Relaxed structures: Al3Pd on amorphous SiO2

The learned potential PET-MAD made the oxide and the electrode by melting and quenching. DFT then relaxed the atoms toward forces of 0.1 eV/Å.

A periodic stack of oxide and electrode (Al56O68Pd19Si34), relaxed in r2SCAN:
177
Lattice="10.5 0 0 0 10.5 0 0 0 26.2823" pbc="T T T"
Si 5.086 0.899 0.038
Si 1.947 7.131 0.167
O 6.218 7.522 0.199
O 1.474 5.583 0.32
Si 4.753 8.271 0.341
O 3.662 1.563 0.362
O 8.698 8.678 0.36
O 8 2.995 0.593
Si 2.467 2.369 1.087
Si 7.607 7.728 1.056
O 6.164 1.165 1.203
O 1.556 8.116 1.393
O 8.421 6.388 1.542
Si 7.509 1.889 1.747
O 1.472 1.401 1.905
O 4.406 8.465 1.897
O 8.614 0.739 2.11
O 3.104 3.447 2.125
O 7.076 8.441 2.397
Si 1.291 8.683 2.913
O 10.213 9.175 2.902
Si 5.569 8.581 2.974
Si 8.723 5.992 3.083
O 7.103 2.546 3.18
Si 9.281 10.442 3.391
Si 1.426 1.037 3.487
O 9.93 4.927 3.532
O 2.06 10.016 3.491
O 5.558 10.01 3.692
Si 3.227 3.426 3.751
O 7.34 5.484 3.764
O 1.888 7.46 3.817
O 10.396 0.958 4.038
O 5.285 7.353 3.95
O 4.707 2.98 4.186
O 9.345 7.103 4.164
O 2.223 2.227 4.267
O 2.928 4.938 4.287
O 8.116 10.047 4.485
Si 6.22 2.575 4.556
Si 2.432 6.369 4.896
Si 10.051 5.825 4.966
Si 6.55 10.158 4.979
O 6.288 1.188 5.422
Si 7.316 5.199 5.382
O 6.808 3.689 5.561
Si 5.246 7.403 5.554
O 1.001 5.991 5.654
O 3.646 7.031 5.821
O 5.947 8.899 5.938
O 8.855 5.309 5.958
O 6.266 6.247 6.063
Al 9.344 2.268 8.22
Al 9.171 10.06 8.231
Al 4.939 4.149 8.432
Al 6.697 8.886 8.56
Al 2.577 4.978 8.95
Al 0.731 6.798 8.911
Pd 8.797 7.527 8.957
Al 1.202 0.753 9.123
Al 7.004 0.991 9.076
Al 6.766 6.089 9.065
Pd 7.258 3.495 9.195
Al 9.275 4.973 9.211
Pd 3.072 2.395 9.302
Al 4.25 0.123 9.4
Al 0.784 3.247 9.897
Pd 0.316 9.134 9.891
Al 2.597 8.412 10.275
Al 5.289 2.546 10.502
Al 4.567 5.795 10.639
Al 5.194 8.445 10.722
Al 8.917 2.368 10.826
Al 8.361 9.611 10.783
Al 9.965 7.189 11.297
Al 7.156 4.621 11.446
Pd 7.342 7.249 11.39
Al 6.042 0.228 11.84
Al 0.239 0.434 11.831
Al 2.824 2.411 11.777
Pd 10.252 4.705 11.801
Al 2.163 5.28 11.768
Pd 3.61 7.293 12.494
Pd 1.184 8.698 12.585
Al 3.472 9.905 12.553
Pd 8.36 0.79 12.74
Pd 4.39 4.459 12.924
Al 6.053 2.537 13.055
Al 8.651 3.303 13.269
Al 8.588 6.01 13.329
Al 5.872 6.385 13.254
Al 9.271 8.874 13.425
Al 0.891 3.375 13.58
Pd 1.899 0.948 13.652
Al 0.717 6.469 13.758
Pd 4.942 0.569 14.367
Al 4.915 8.552 14.372
Al 3.492 2.744 14.479
Al 3.222 5.973 14.612
Al 9.917 0.878 14.756
Pd 7.355 7.628 14.79
Al 7.246 10.121 14.752
Al 1.379 9.164 14.966
Pd 7.437 2.151 15.149
Al 5.826 4.22 15.175
Al 9.406 3.503 15.763
Pd 1.201 2.381 15.943
Al 9.227 6.473 15.968
Al 3.045 0.595 16.145
Pd 9.49 9.128 16.15
Al 1.145 4.931 16.209
Pd 3.384 7.972 16.355
Al 5.599 6.745 16.456
Al 5.469 1.848 16.811
Al 5.226 9.665 16.966
Al 0.861 7.582 17.101
Al 8.106 0.588 17.224
Al 3.16 3.211 17.221
Al 0.453 0.216 17.383
Al 3.284 5.784 17.403
Al 7.522 8.361 17.463
Pd 5.39 4.354 17.589
Al 7.629 3.162 17.806
Pd 9.594 4.842 17.793
Al 7.396 5.834 18.147
Al 2.564 9.412 18.112
Al 10.462 2.592 18.292
O 3.053 9.431 20.023
O 3.01 1.777 20.316
O 7.548 0.077 20.399
O 4.336 4.238 20.358
O 4.74 6.98 20.469
O 9.645 8.743 20.55
Si 4.258 8.499 20.83
Si 2.623 0.344 20.944
O 5.495 1.939 20.88
O 5.301 9.734 20.899
Si 4.106 2.773 21.04
O 1.042 0.175 21.112
Si 6.224 0.555 21.218
Si 8.291 9.396 21.232
Si 4.657 5.539 21.303
Si 0.053 9.541 21.68
O 7.216 8.358 21.892
O 5.96 5.059 22.22
O 3.39 5.626 22.33
O 3.566 8.267 22.272
O 3.415 0.291 22.371
O 9.218 10.176 22.379
O 3.566 3.062 22.562
O 6.77 0.758 22.738
O 0.832 8.606 22.729
Si 3.779 9.492 23.308
Si 3.294 4.43 23.435
Si 6.628 8.268 23.424
O 5.361 9.308 23.69
Si 6.007 5.277 23.878
O 5.963 6.888 23.864
Si 7.112 1.284 24.225
O 8.097 2.566 24.219
O 1.866 4.497 24.191
O 8.001 8.428 24.243
Si 1.101 8.888 24.302
O 4.596 4.644 24.424
O 2.606 9.53 24.433
O 7.243 4.812 24.849
O 5.678 1.552 24.95
O 10.362 9.751 24.898
O 1.118 7.514 25.111
O 7.908 0.264 25.199
Si 8.799 9.433 25.221
Si 8.33 3.676 25.392
O 9.87 4.267 25.381
Si 1.005 4.38 25.587
O 3.54 7.346 26.072
O 4.87 9.802 26.111
O 1.528 3.019 26.247

A periodic stack of oxide and electrode (Al56O68Pd19Si34), relaxed in r2SCAN:
177
Lattice="10.5 0 0 0 10.5 0 0 0 27.174" pbc="T T T"
O 0.857 6.783 0.106
O 3.102 0.995 0.279
O 2.079 4.464 0.759
O 4.793 9.592 0.982
Si 6.157 8.752 1.128
O 9.511 8.472 1.241
Si 10.479 7.186 1.423
Si 3.735 0.189 1.514
O 7.331 9.791 1.493
O 9.629 5.817 1.678
O 1.083 2.26 2.132
O 2.488 9.829 2.101
O 9.532 0.493 2.23
Si 1.867 3.711 2.211
Si 8.765 9.564 2.202
O 5.995 7.581 2.267
O 4.46 1.286 2.461
O 0.94 7.676 2.648
O 9.269 3.219 2.715
Si 10.17 1.844 2.86
Si 9.805 4.759 2.905
O 3.249 3.492 2.996
O 3.463 7.502 2.987
O 0.913 4.648 3.127
Si 2.224 8.555 3.064
Si 4.948 7.891 3.462
Si 4.054 2.262 3.698
O 8.496 8.943 3.682
O 5.074 9.525 3.777
O 9.104 5.517 4.1
O 10.362 1.483 4.443
O 2.117 9.226 4.535
O 3.108 1.334 4.645
O 5.254 2.926 4.555
O 5.215 7.549 5.05
O 6.787 5.077 5.271
Si 8.316 8.849 5.303
Si 5.334 9.189 5.381
Si 2.703 10.47 5.42
Si 8.29 5.664 5.465
Si 6.133 3.63 5.747
O 8.359 7.281 5.781
O 6.869 9.482 5.803
Si 10.349 0.706 5.868
O 9.495 9.816 5.876
O 7.449 2.672 5.997
O 4.087 9.908 6.161
O 1.397 0.385 6.318
O 9.08 4.648 6.513
O 9.656 1.727 6.984
Si 8.54 3.144 7.145
O 5.372 3.831 7.133
Al 10.443 4.91 8.674
Al 9.407 1.047 8.876
Al 5.584 3.655 8.888
Al 2.477 3.53 9.049
Al 4.293 7.025 9.005
Pd 1.998 6.096 9.104
Al 2.123 8.663 9.244
Al 8.274 6.479 9.352
Al 8.282 9.207 9.381
Al 2.076 0.857 9.527
Al 6.791 1.186 9.474
Al 8.352 3.451 9.643
Al 4.373 9.757 9.885
Pd 4.371 1.75 10.125
Pd 0.35 2.666 10.085
Pd 0.173 9.895 10.24
Al 0.087 7.372 10.287
Pd 4.053 4.742 10.498
Al 6.258 7.722 10.5
Pd 6.88 5.068 10.941
Al 1.073 4.77 11.258
Al 2.837 6.859 11.292
Pd 6.493 10.153 11.352
Al 2.519 2.494 11.752
Al 8.747 6.352 12.004
Al 8.844 9.422 12.003
Al 10.433 1.193 12.106
Al 5.161 3.25 12.143
Pd 9.336 3.633 12.31
Pd 4.371 8.629 12.274
Al 1.594 9.226 12.353
Al 5.256 6.127 12.53
Al 4.389 0.651 12.6
Al 7.717 1.409 12.747
Pd 0.735 6.683 12.843
Pd 2.975 4.727 13.125
Al 7.218 4.193 13.454
Al 6.479 9.031 13.712
Al 0.883 3.356 13.801
Al 3.134 7.211 13.837
Pd 1.72 0.862 13.889
Pd 8.893 7.923 13.963
Al 9.532 5.415 14.375
Al 3.501 2.579 14.479
Al 9.735 10.422 14.478
Al 3.474 9.685 14.736
Al 6.114 1.922 14.899
Al 7.045 6.593 14.861
Al 0.751 8.176 14.946
Al 8.952 2.478 14.951
Al 4.857 5.03 14.982
Al 1.911 5.452 15.291
Al 7.269 10.221 16.073
Al 0.978 1.926 16.208
Pd 2.796 7.6 16.253
Al 5.276 8.26 16.287
Pd 0.043 4.256 16.358
Al 7.423 4.087 16.466
Pd 1.564 10.119 16.538
Pd 9.329 8.817 16.572
Pd 4.878 3.254 16.698
Al 9.076 6.278 17.034
Al 3.614 1.079 17.101
Pd 6.363 6.113 17.242
Al 9.596 0.523 17.408
Al 2.484 3.604 17.435
Al 3.947 5.741 17.546
Al 6.814 1.839 17.694
Al 1.341 5.892 17.916
Al 7.467 8.219 18.022
Al 9.261 3.005 18.051
Al 0.695 8.316 18.056
Al 3.231 9.088 18.309
Al 5.673 10.111 18.361
Al 5.191 7.496 19.127
O 9.906 3.572 19.887
O 1.809 2.717 20.745
O 5.416 6.401 20.93
O 4.305 1.562 20.973
Si 0.23 2.585 21.013
O 10.254 1.056 21.107
O 7.875 4.816 21.052
Si 9.479 4.66 21.151
O 10.012 8.803 21.206
Si 3.263 2.766 21.438
O 3.897 4.243 21.383
O 10.09 6.13 21.503
Si 6.897 5.976 21.635
O 7.796 7.292 21.826
Si 9.411 7.523 22.019
Si 10.148 10.222 22.027
Si 4.589 5.483 22.128
O 10.189 3.602 22.188
Si 4.273 0.951 22.508
O 3.583 9.999 22.704
O 6.053 5.253 22.855
O 8.765 10.263 22.903
O 3.201 2.155 22.97
O 0.954 10.15 22.982
O 3.538 6.135 23.13
O 5.669 1.048 23.315
O 9.564 7.924 23.614
Si 2.325 9.701 23.714
O 2.271 8.139 24.13
Si 8.633 9.188 24.144
O 7.188 8.505 24.386
O 9.854 2.184 24.483
Si 3.275 6.932 24.535
Si 5.783 1.068 24.949
O 4.705 7.563 24.981
O 2.587 0.049 25.051
O 7.274 1.58 25.374
Si 5.937 8.517 25.423
O 9.06 10.149 25.403
Si 8.882 1.29 25.505
O 4.501 1.917 25.487
O 5.504 10.07 25.488
O 2.612 5.913 25.622
O 1.797 2.403 25.726
Si 0.238 2.82 25.756
Si 3.01 1.356 25.907
O 0.34 4.437 25.981
Si 1.483 5.388 26.708
O 9.698 1.982 26.786
O 6.438 8.035 26.878

A periodic stack of oxide and electrode (Al56O68Pd19Si34), relaxed in r2SCAN:
177
Lattice="10.5 0 0 0 10.5 0 0 0 27.4754" pbc="T T T"
Si 2.923 5.199 0.163
O 0.676 1.88 0.475
Si 1.609 9.366 0.512
O 1.377 5.328 0.669
Si 0.333 6.579 0.705
O 1.162 7.918 1.025
O 3.811 4.394 1.283
O 6.31 8.229 1.326
Si 3.951 2.762 1.405
O 9.689 6.492 1.837
O 1.717 10.358 1.777
Si 1.278 1.413 1.922
O 5.256 2.158 2.129
O 2.62 2.271 2.198
O 7.012 0.095 2.491
Si 6.781 8.972 2.676
Si 6.226 1.372 3.146
O 0.147 1.561 3.073
O 8.194 8.277 3.2
Si 9.334 7.087 3.298
O 5.428 8.838 3.594
O 7.166 2.523 3.802
O 0.292 7.38 4.049
O 8.691 5.853 4.118
O 5.408 0.738 4.409
O 10.347 3.708 4.497
O 3.028 10.319 4.514
Si 10.398 2.084 4.594
Si 4.598 9.823 4.601
O 4.458 3.849 4.658
O 2.217 5.386 4.858
Si 9.44 4.878 5.165
Si 1.165 6.629 5.241
O 8.971 1.68 5.344
O 1.144 1.53 5.444
Si 7.636 2.665 5.356
Si 3.697 5.082 5.441
O 4.421 6.467 5.749
Si 2.445 0.64 5.831
O 8.195 4.109 5.875
Si 4.674 2.867 5.98
O 10.463 5.813 6.041
O 2.127 7.667 6.009
O 4.595 9.037 6.006
O 3.671 1.665 6.23
O 6.244 2.53 6.252
Si 3.723 7.758 6.601
O 3.923 4.135 6.901
O 2.125 10.239 7.091
Pd 0.553 4.307 8.547
Al 3.171 4.242 8.634
Al 2.217 9.904 8.806
Al 9.771 2.027 8.885
Al 8.443 4.286 8.856
Al 6.693 6.219 9.036
Al 4.239 7.837 9.036
Al 7.209 1.036 9.179
Al 1.831 2.186 9.449
Al 9.751 6.457 9.376
Al 9.437 10.009 9.356
Pd 4.931 10.161 9.37
Al 7.018 8.844 9.48
Al 1.925 6.332 9.628
Pd 0.614 8.428 10.034
Al 6.222 3.889 10.261
Pd 4.398 5.664 10.26
Al 3.303 0.616 10.892
Pd 8.34 2.753 10.977
Al 0.12 3.8 10.963
Al 3.796 3.268 11.128
Pd 5.758 1.602 11.247
Pd 6.585 7.192 11.411
Al 8.966 8.149 11.47
Al 7.935 0.286 11.723
Al 8.311 5.322 11.701
Pd 0.295 6.155 11.819
Al 5.275 9.498 11.813
Al 2.13 8.091 11.947
Al 0.566 10.354 11.871
Pd 1.674 2.188 12.152
Al 2.799 5.52 12.172
Al 5.499 5.37 12.767
Al 6.962 2.862 13.08
Pd 4.285 7.555 13.055
Al 9.69 1.93 13.177
Pd 2.844 10.147 13.169
Al 4.475 1.486 13.437
Al 0.888 4.249 13.639
Pd 9.221 9.681 13.559
Al 7.039 8.203 13.662
Pd 3.553 3.784 13.89
Al 9.669 7.101 13.896
Pd 6.7 0.366 14.009
Pd 1.739 6.59 14.214
Al 8.596 4.52 14.356
Al 0.958 9.143 14.547
Al 1.82 1.711 14.595
Al 4.756 9.421 14.729
Al 5.991 4.199 15.202
Al 5.205 6.746 15.299
Pd 10.255 2.986 15.616
Pd 7.804 6.602 15.564
Al 7.915 1.9 15.705
Al 2.889 5.066 15.986
Al 0.107 5.606 16.014
Al 8.536 9.242 16.004
Al 3.984 2.532 16.07
Al 2.755 7.81 16.128
Al 2.876 10.475 16.363
Al 10.437 0.697 16.664
Al 5.971 0.346 16.751
Al 6.436 8.182 17.284
Pd 6.126 2.903 17.361
Al 8.737 4.007 17.44
Al 1.576 2.84 17.586
Al 0.382 8.682 17.571
Al 6.524 5.423 17.664
Al 9.023 6.762 17.878
Al 4.279 6.708 18.111
Al 1.566 5.967 18.298
Pd 1.749 0.308 18.462
Al 3.855 4.135 18.468
Al 4.034 1.453 18.559
Al 2.645 8.493 18.818
O 7.955 1.229 20.314
O 10.296 2.34 20.828
O 10.413 10.161 20.904
Si 9.441 0.974 21.055
O 0.393 7.389 21.263
O 1.001 4.707 21.507
O 6.098 10.393 21.663
Si 7.183 1.101 21.788
Si 0.15 8.874 21.919
Si 0.265 3.333 22.011
Si 1.002 6.189 22.202
O 8.664 0.869 22.507
O 2.488 6.692 22.645
O 9.229 8.741 22.65
O 4.147 8.779 22.709
O 6.47 2.196 22.783
O 1.464 9.085 22.896
O 1.209 2.418 22.975
O 9.507 3.811 22.953
Si 5.446 9.688 22.99
Si 2.768 8.156 23.31
O 0.097 6.074 23.558
O 6.693 8.847 23.595
Si 8.284 8.839 23.931
O 5.007 0.398 23.991
Si 5.847 1.78 24.246
Si 9.94 4.742 24.227
Si 1.156 2.47 24.596
O 8.555 7.526 24.773
O 8.688 10.096 24.844
O 4.967 2.969 24.887
O 2.95 7.975 24.915
O 0.63 3.954 25.005
O 2.597 2.087 25.166
O 0.162 1.428 25.294
O 8.737 5.06 25.259
O 6.923 1.431 25.396
Si 3.729 2.922 25.928
Si 7.868 0.302 26.035
Si 8.677 6.52 25.985
O 3.147 4.39 26.251
O 5.228 8.118 26.276
Si 3.635 7.995 26.387
Si 10.445 0.967 26.821
O 10.082 6.693 26.761
O 7.178 9.605 26.848
O 7.428 6.838 26.955
O 0.487 9.948 26.977
O 8.858 1.03 27.076
Si 6.539 8.181 27.211
O 3.025 9.245 27.216
O 4.052 2.205 27.348
O 3.41 6.684 27.298

A periodic stack of oxide and electrode (Al56O68Pd19Si34), relaxed in r2SCAN:
177
Lattice="10.5 0 0 0 10.5 0 0 0 26.6101" pbc="T T T"
Si 1.139 2.357 0.123
O 3.171 8.787 0.125
Si 7.123 4.046 0.372
O 5.815 4.989 0.391
Si 4.317 5.434 0.804
O 10.261 2.81 0.855
O 8.46 4.799 0.884
O 8.075 9.287 0.992
O 2.318 2.164 1.176
O 6.953 2.776 1.358
O 0.484 5.297 1.421
Si 9.798 4.197 1.563
O 4.313 6.861 1.572
Si 3.254 8.089 1.603
O 3.692 4.329 1.789
O 1.798 7.533 2.004
O 9.664 7.461 2.107
O 4.69 1.917 2.184
Si 3.349 2.815 2.231
Si 8.9 8.865 2.31
Si 0.532 6.629 2.355
Si 6.169 2.312 2.699
O 3.714 9.194 2.661
O 9.97 9.963 2.769
O 9.559 4.016 3.162
O 7.005 1.138 3.452
O 7.783 8.781 3.473
O 2.702 2.876 3.699
O 0.41 1.592 3.796
O 5.989 3.515 3.803
O 0.556 6.07 3.887
O 7.041 6.262 3.902
Si 10.315 0.145 4.205
Si 4.125 9.361 4.213
Si 6.866 7.831 4.334
Si 10.285 4.744 4.428
O 4.478 0.428 4.454
O 5.394 8.363 4.477
Si 1.518 2.377 4.683
Si 7.532 1.015 5.01
O 8.935 0.281 5.067
O 0.815 9.833 5.121
O 0.766 3.737 5.219
O 3.017 9.007 5.294
Si 6.239 3.369 5.412
O 9.1 5.22 5.44
Si 7.622 5.808 5.369
O 7.635 2.543 5.568
O 2.043 1.404 5.84
O 7.616 7.451 5.85
O 6.448 0.288 6
Si 4.876 0.859 5.997
O 5.046 2.503 6.088
O 6.526 4.839 6.056
Si 2.193 10.207 6.182
O 3.814 0.178 6.969
Al 8.546 8.223 7.5
Pd 0.636 9.18 7.746
Al 10.305 4.082 8.284
Al 10.408 6.834 8.701
Al 6.595 6.932 8.749
Al 2.449 8.067 8.847
Pd 1.94 5.532 8.904
Al 6.88 9.625 9.01
Al 2.037 3.061 9.224
Al 4.325 6.036 9.237
Al 9.48 10.285 9.2
Al 1.661 0.191 9.461
Al 8.146 4.245 9.808
Al 7.698 1.531 10.021
Pd 10.25 2.1 9.99
Al 5.614 3.056 10.389
Al 8.459 7.127 10.612
Pd 3.363 1.607 10.705
Pd 0.182 8.488 10.738
Al 5.408 0.29 10.787
Al 0.178 4.932 10.755
Pd 6.297 5.555 10.921
Pd 3.516 4.38 10.969
Al 5.694 8.126 10.973
Pd 3.219 9.147 11.014
Al 2.343 6.708 11.152
Pd 8.084 9.626 11.337
Al 10.375 0.247 11.859
Al 1.537 2.824 12.039
Al 9.213 2.768 12.207
Pd 8.833 5.407 12.5
Pd 6.75 1.588 12.58
Al 2.756 0.39 12.758
Al 4.341 2.674 12.898
Al 4.38 5.576 12.937
Al 1.438 8.532 12.9
Al 9.245 8.056 13.046
Al 6.775 4.009 13.061
Al 0.919 5.692 13.178
Al 4.215 8.33 13.207
Al 6.774 6.676 13.34
Pd 6.658 9.083 13.546
Al 8.4 0.411 14.097
Al 5.292 0.529 14.326
Al 0.547 0.493 14.473
Al 0.527 3.308 14.512
Pd 8.544 3.004 14.581
Pd 3.087 4.177 14.587
Al 8.842 5.551 15.037
Al 2.871 1.752 15.067
Al 3.133 6.741 15.224
Al 2.792 9.515 15.219
Al 0.448 8.081 15.331
Al 5.424 5.182 15.596
Al 8.077 8.426 15.555
Pd 0.908 5.542 15.673
Al 5.39 8.497 15.657
Pd 9.677 10.202 16.486
Al 4.834 2.729 16.626
Pd 4.488 0.321 16.68
Al 9.623 2.114 16.817
Al 7.123 0.737 16.902
Al 7.349 3.573 16.904
Al 1.814 3.458 17.146
Pd 9.576 7.025 17.186
Al 1.617 0.725 17.301
Al 7.114 6.385 17.419
Pd 4.585 6.898 17.401
Al 9.768 4.609 17.532
Al 1.934 6.527 17.743
Al 3.181 8.98 17.896
Al 3.979 4.67 18.053
Al 0.575 8.84 18.114
Al 5.788 9.046 18.198
Al 8.322 8.934 18.251
O 4.531 4.049 19.818
O 7.151 3.212 20.725
O 2.255 2.263 20.848
O 9.986 3.321 20.869
Si 3.347 3.51 20.939
Si 5.774 4.034 21.024
O 2.09 4.57 21.148
O 8.744 1.095 21.342
O 10.178 9.209 21.328
Si 1.037 3.292 21.411
Si 8.552 2.706 21.452
O 6.124 5.541 21.468
O 8.305 7.041 21.583
O 4.613 3.351 22
Si 9.332 8.102 22.238
Si 9.478 10.452 22.211
Si 7.043 6.456 22.448
O 8.497 9.356 22.95
O 0.882 3.03 22.994
O 8.3 3.073 23
O 6.274 7.729 23.077
O 10.429 0.61 23.346
O 10.226 7.303 23.324
O 7.578 5.524 23.651
O 1.886 5.192 23.867
Si 8.28 4.17 24.192
Si 0.853 4.019 24.26
O 4.536 9.503 24.302
O 2.888 7.501 24.383
Si 5.909 8.575 24.408
O 9.825 4.473 24.552
Si 0.125 0.137 24.901
Si 10.481 7.73 24.882
O 0.75 9.155 24.875
Si 2.293 6.176 25.068
O 6.983 9.473 25.155
Si 3.824 8.421 25.312
O 7.438 3.603 25.442
O 5.237 7.573 25.523
O 9.194 0.114 25.637
O 1.485 3.474 25.624
O 9.057 7.932 25.611
O 0.866 6.662 25.696
O 1.059 1.031 25.825
Si 8.313 9.321 26.018
O 3.321 5.567 26.134

A periodic stack of oxide and electrode (Al56O68Pd19Si34), relaxed in r2SCAN:
177
Lattice="10.5 0 0 0 10.5 0 0 0 27.1941" pbc="T T T"
Si 0.906 0.223 -0.002
O 5.895 4.226 0.237
Si 0.884 5.923 0.364
O 1.542 1.634 0.59
Si 0.602 2.976 0.742
O 4.829 7.813 0.844
O 7.598 9.412 0.837
O 1.117 4.468 1.056
O 1.071 9.57 1.119
O 0.416 7.017 1.474
Si 5.799 4.928 1.672
O 7.04 6.042 1.819
O 10.02 2.719 1.936
O 4.301 5.516 1.887
Si 4.134 7.132 2.124
Si 1.164 8.304 2.136
O 6.544 0.598 2.381
O 2.675 7.773 2.382
Si 7.68 9.89 2.352
O 9.165 10.461 2.687
O 6.388 4.112 3
Si 7.525 5.32 3.229
O 9.053 4.813 3.276
Si 9.84 3.405 3.394
O 5 7.411 3.431
O 7.377 8.693 3.425
O 0.491 8.829 3.535
Si 5.74 0.86 3.735
Si 10.262 10.253 3.88
O 0.957 0.886 4.045
O 4.387 1.703 4.064
O 0.803 3.507 4.128
Si 6.345 7.704 4.249
O 5.308 9.886 4.259
O 8.971 2.456 4.367
O 7.21 6.327 4.451
O 6.806 1.403 4.814
Si 1.161 2.198 5.037
O 9.384 10.473 5.26
Si 9.182 1.548 5.708
Si 3.955 1.553 5.66
O 2.583 2.342 5.768
O 5.756 8.05 5.774
Si 5.195 9.568 5.858
O 3.829 10.463 6.148
O 0.116 2.046 6.277
Si 6.572 1.396 6.419
O 5.154 2.183 6.614
O 6.319 10.324 6.796
O 8.063 1.83 6.874
Al 0.668 6.991 8.882
Pd 2.95 7.933 9.177
Al 6.533 5.415 9.312
Al 3.651 5.577 9.336
Al 6.746 9.518 9.295
Al 2.635 3.226 9.502
Al 8.515 0.981 9.593
Al 9.258 8.903 9.64
Al 4.104 10.007 9.71
Al 1.641 0.968 9.82
Al 9.174 5.432 9.778
Pd 7.705 3.313 10.253
Pd 1.076 4.922 10.256
Pd 7.562 7.349 10.454
Al 5.06 7.623 10.463
Al 1.263 9.049 10.509
Al 6.2 1.276 10.612
Al 10.237 2.865 10.626
Al 5.15 3.697 10.733
Pd 3.793 1.607 11.014
Pd 10.204 0.306 11.325
Al 2.228 6.807 11.378
Al 7.524 5.241 11.993
Al 7.667 9.883 11.966
Al 2.191 3.454 12.278
Al 4.942 9.935 12.318
Al 10.442 5.195 12.477
Al 4.537 5.622 12.477
Al 9.058 7.694 12.513
Al 2.003 0.446 12.612
Al 8.247 2.207 12.577
Pd 6.15 7.619 12.787
Pd 1.043 8.548 13.061
Al 4.551 2.017 13.332
Pd 0.17 2.16 13.427
Pd 2.122 5.833 13.714
Al 3.535 7.965 13.672
Al 9.652 10.207 13.832
Pd 6.64 0.85 14.047
Al 6.218 3.899 13.996
Pd 8.736 4.308 14.119
Pd 3.751 10.297 14.519
Al 7.526 6.487 14.557
Al 3.588 4.145 14.656
Al 10.431 6.909 14.755
Al 6.159 8.973 14.821
Al 2.367 1.864 14.862
Al 0.668 4.088 14.962
Pd 4.884 6.262 15.066
Al 1.499 9.228 15.552
Al 7.832 2.566 15.731
Al 0.019 1.294 15.872
Al 8.069 10.447 16.155
Al 5.254 0.834 16.323
Al 2.558 6.276 16.428
Al 4.086 8.583 16.462
Al 5.485 4.101 16.601
Al 8.75 5.159 16.614
Al 8.531 7.882 16.873
Pd 2.549 0.571 17.099
Al 2.848 3.311 17.155
Al 6.272 6.526 17.193
Pd 0.357 7.303 17.195
Pd 6.352 9.019 17.455
Al 0.597 4.64 17.616
Pd 9.077 1.6 17.827
Al 10.415 9.845 17.849
Pd 4.905 2.402 18.289
Al 2.25 8.558 18.297
Al 7.387 3.394 18.399
Al 0.951 1.91 18.479
Al 6.876 0.766 18.593
Al 4.39 10.301 18.797
Al 4.609 7.604 19.013
Al 5.157 4.825 19.257
O 7.084 4.546 19.835
Si 0.296 4.196 19.988
O 1.099 2.615 20.346
O 1.172 5.507 20.472
O 9.442 3.997 20.926
Si 7.955 4.62 21.221
O 2.167 0.328 21.547
Si 1.243 1.688 21.733
O 8.235 6.145 21.687
O 2.13 7.962 21.652
Si 1.635 6.378 21.767
O 9.322 8.502 21.842
O 10.255 0.967 21.914
O 7.073 3.828 22.341
O 2.805 5.408 22.36
Si 2.038 9.424 22.419
Si 9.735 9.977 22.476
Si 9.284 7.019 22.564
O 0.286 6.413 22.65
O 1.909 2.807 22.792
O 4.481 3.45 23.129
Si 2.961 4.042 23.243
O 0.607 9.51 23.225
O 8.322 10.301 23.163
Si 6.068 3.22 23.467
O 3.093 9.591 23.629
O 6.44 1.633 23.677
O 8.823 6.851 24.111
Si 7.721 0.819 24.242
O 8.942 1.842 24.608
O 2.687 4.721 24.736
O 2.183 7.523 24.838
O 6.352 3.933 24.878
Si 2.639 9.093 25.108
Si 2.898 6.174 25.464
O 4.477 6.527 25.638
O 7.459 10.457 25.595
Si 8.999 6.605 25.702
O 1.594 10.111 25.844
O 6.423 8.158 25.998
O 3.958 9.101 26.025
Si 9.246 2.058 26.179
O 7.913 5.502 26.208
Si 7.06 4.127 26.305
O 10.399 6.004 26.274
O 8.929 8.133 26.271
Si 4.924 7.876 26.437
O 10.426 3.117 26.46
Si 7.643 9.095 26.47
O 7.906 2.794 26.748
O 9.844 0.657 26.838
O 2.366 6.208 26.992
